Relaxed surfaces of RuZn3 (I4/mmm)

Miller indices refer to the conventional cell with roughly a = 3.7 Å, c = 15.6 Å. A slab's termination, or an adsorbate's site, needn't be the most stable one. Unless it was free, the lattice is the bulk crystal's, which may come from another functional.

A (114) slab (8 Ru and 24 Zn atoms), relaxed in RPBE:
32
Lattice="5.4037 0 0 2.7019 9.5352 0 0 0 21.2416" pbc="T T F"
Zn 2.702 6.317 7.137
Zn 4.041 8.715 7.121
Zn 6.766 8.715 7.121
Zn 2.702 1.666 7.16
Zn 1.268 3.96 7.254
Zn 4.135 3.96 7.254
Ru 5.404 1.514 7.455
Ru 5.404 6.393 7.539
Ru 2.702 0.012 9.368
Zn 1.372 2.448 9.525
Zn 4.031 2.447 9.525
Ru 2.702 4.95 9.547
Zn 4.035 7.251 9.507
Zn 6.772 7.251 9.507
Zn 5.404 0.08 9.558
Zn 5.404 4.764 9.567
Zn 1.33 0.963 11.717
Zn 4.074 0.963 11.717
Zn 2.702 3.33 11.684
Zn 4.035 5.695 11.735
Zn 6.772 5.695 11.734
Ru 2.702 7.996 11.695
Zn 5.404 8.181 11.675
Ru 5.403 3.398 11.874
Ru 5.404 6.553 13.702
Ru 2.702 1.897 13.787
Zn 4.135 8.986 13.988
Zn 6.672 8.986 13.987
Zn 5.404 1.744 14.082
Zn 1.363 4.231 14.12
Zn 4.041 4.231 14.121
Zn 2.702 6.629 14.105

A (114) slab with H added as an adsorbate (1 H, 8 Ru and 24 Zn atoms), relaxed in RPBE with the first 16 atoms held:
33
Lattice="5.4037 0 0 2.7019 9.5352 0 0 0 21.2416" pbc="T T F"
Zn 2.702 1.666 5.91
Zn 2.702 6.317 5.887
Zn 4.041 8.715 5.871
Zn 6.766 8.715 5.871
Zn 1.268 3.96 6.004
Zn 4.135 3.96 6.004
Ru 5.404 1.514 6.205
Ru 5.404 6.393 6.289
Ru 2.702 0.012 8.118
Zn 5.404 0.08 8.308
Zn 1.372 2.448 8.275
Zn 4.031 2.447 8.275
Zn 5.404 4.764 8.317
Ru 2.702 4.95 8.297
Zn 4.035 7.251 8.257
Zn 6.772 7.251 8.257
Zn 2.704 3.331 10.433
Zn 5.404 8.188 10.417
Zn 1.33 0.97 10.469
Zn 4.076 0.971 10.47
Zn 4.036 5.691 10.475
Zn 6.774 5.69 10.475
Ru 2.702 7.984 10.472
Ru 5.406 3.416 10.629
Ru 2.701 1.903 12.536
Ru 5.405 6.558 12.502
Zn 4.137 8.988 12.74
Zn 6.669 8.988 12.742
Zn 5.403 1.743 12.845
Zn 1.358 4.234 12.883
Zn 4.048 4.233 12.881
Zn 2.704 6.628 12.88
H 5.4 6.772 14.121

A (114) slab with H added as an adsorbate (1 H, 8 Ru and 24 Zn atoms), relaxed in RPBE with the first 16 atoms held:
33
Lattice="5.4037 0 0 2.7019 9.5352 0 0 0 21.2416" pbc="T T F"
Zn 2.702 1.666 5.91
Zn 2.702 6.317 5.887
Zn 4.041 8.715 5.871
Zn 6.766 8.715 5.871
Zn 1.268 3.96 6.004
Zn 4.135 3.96 6.004
Ru 5.404 1.514 6.205
Ru 5.404 6.393 6.289
Ru 2.702 0.012 8.118
Zn 5.404 0.08 8.308
Zn 1.372 2.448 8.275
Zn 4.031 2.447 8.275
Zn 5.404 4.764 8.317
Ru 2.702 4.95 8.297
Zn 4.035 7.251 8.257
Zn 6.772 7.251 8.257
Zn 2.703 3.33 10.429
Ru 2.703 7.99 10.447
Zn 5.405 8.181 10.417
Zn 1.33 0.967 10.475
Zn 4.079 0.967 10.474
Zn 4.038 5.688 10.482
Zn 6.773 5.687 10.481
Ru 5.405 3.398 10.643
Ru 5.408 6.546 12.449
Ru 2.703 1.965 12.578
Zn 4.145 9.016 12.709
Zn 6.668 9.016 12.709
Zn 2.706 6.648 12.843
Zn 5.405 1.752 12.865
Zn 1.331 4.253 12.896
Zn 4.08 4.252 12.895
H 2.696 3.012 13.915

A (114) slab with S added as an adsorbate (8 Ru, 1 S and 24 Zn atoms), relaxed in RPBE with the first 16 atoms held:
33
Lattice="5.4037 0 0 2.7019 9.5352 0 0 0 21.2416" pbc="T T F"
Zn 2.702 1.666 5.91
Zn 2.702 6.317 5.887
Zn 4.041 8.715 5.871
Zn 6.766 8.715 5.871
Zn 1.268 3.96 6.004
Zn 4.135 3.96 6.004
Ru 5.404 1.514 6.205
Ru 5.404 6.393 6.289
Ru 2.702 0.012 8.118
Zn 5.404 0.08 8.308
Zn 1.372 2.448 8.275
Zn 4.031 2.447 8.275
Zn 5.404 4.764 8.317
Ru 2.702 4.95 8.297
Zn 4.035 7.251 8.257
Zn 6.772 7.251 8.257
Zn 2.736 3.325 10.42
Zn 4.038 5.694 10.444
Zn 5.411 8.196 10.427
Zn 1.298 0.964 10.486
Zn 4.058 0.968 10.542
Zn 6.782 5.692 10.469
Ru 2.682 8.002 10.454
Ru 5.457 3.396 10.617
Ru 5.379 6.513 12.425
Ru 2.556 1.98 12.597
Zn 4.079 8.894 12.681
Zn 4.01 4.255 12.786
Zn 5.466 1.83 12.883
Zn 1.325 4.281 12.874
Zn 2.715 6.564 12.877
Zn 6.648 8.719 12.909
S 3.833 1.061 14.309

A (114) slab with S added as an adsorbate (8 Ru, 1 S and 24 Zn atoms), relaxed in RPBE with the first 16 atoms held:
33
Lattice="5.4037 0 0 2.7019 9.5352 0 0 0 21.2416" pbc="T T F"
Zn 2.702 1.666 5.91
Zn 2.702 6.317 5.887
Zn 4.041 8.715 5.871
Zn 6.766 8.715 5.871
Zn 1.268 3.96 6.004
Zn 4.135 3.96 6.004
Ru 5.404 1.514 6.205
Ru 5.404 6.393 6.289
Ru 2.702 0.012 8.118
Zn 5.404 0.08 8.308
Zn 1.372 2.448 8.275
Zn 4.031 2.447 8.275
Zn 5.404 4.764 8.317
Ru 2.702 4.95 8.297
Zn 4.035 7.251 8.257
Zn 6.772 7.251 8.257
Zn 1.319 0.976 10.424
Zn 2.667 3.344 10.4
Ru 2.769 7.998 10.386
Zn 4.001 5.694 10.474
Zn 6.741 5.749 10.545
Zn 5.488 8.176 10.522
Zn 4.072 0.929 10.57
Ru 5.364 3.415 10.608
Ru 2.569 1.979 12.537
Ru 5.264 6.508 12.56
Zn 4.01 9.066 12.584
Zn 5.301 1.843 12.853
Zn 1.247 4.242 12.853
Zn 3.911 4.268 12.85
Zn 2.67 6.777 12.916
Zn 6.316 9.507 13.673
S 6.434 7.373 14.475
